Relaxed crystal structures

Rb2CuSb (Cmcm), relaxed in PBE:
{"group": "Cmcm", "cell": {"a": 11.195, "b": 7.973, "c": 6.71}, "sites": [["Rb", "8g", 0.166, 0.6652, 0.25], ["Cu", "4a", 0, 0, 0], ["Sb", "4c", 0, 0.2369, 0.25]]}

Rb2Ni3Se4 (P63/mmc), relaxed in PBE:
{"group": "P6_3/mmc", "cell": {"a": 6.148, "c": 14.83}, "sites": [["Rb", "4f", "1/3", "2/3", 0.1037], ["Ni", "6h", 0.8333, 0.6666, 0.25], ["Se", "4e", 0, 0, 0.1478], ["Se", "4f", "2/3", "1/3", 0.1462]]}
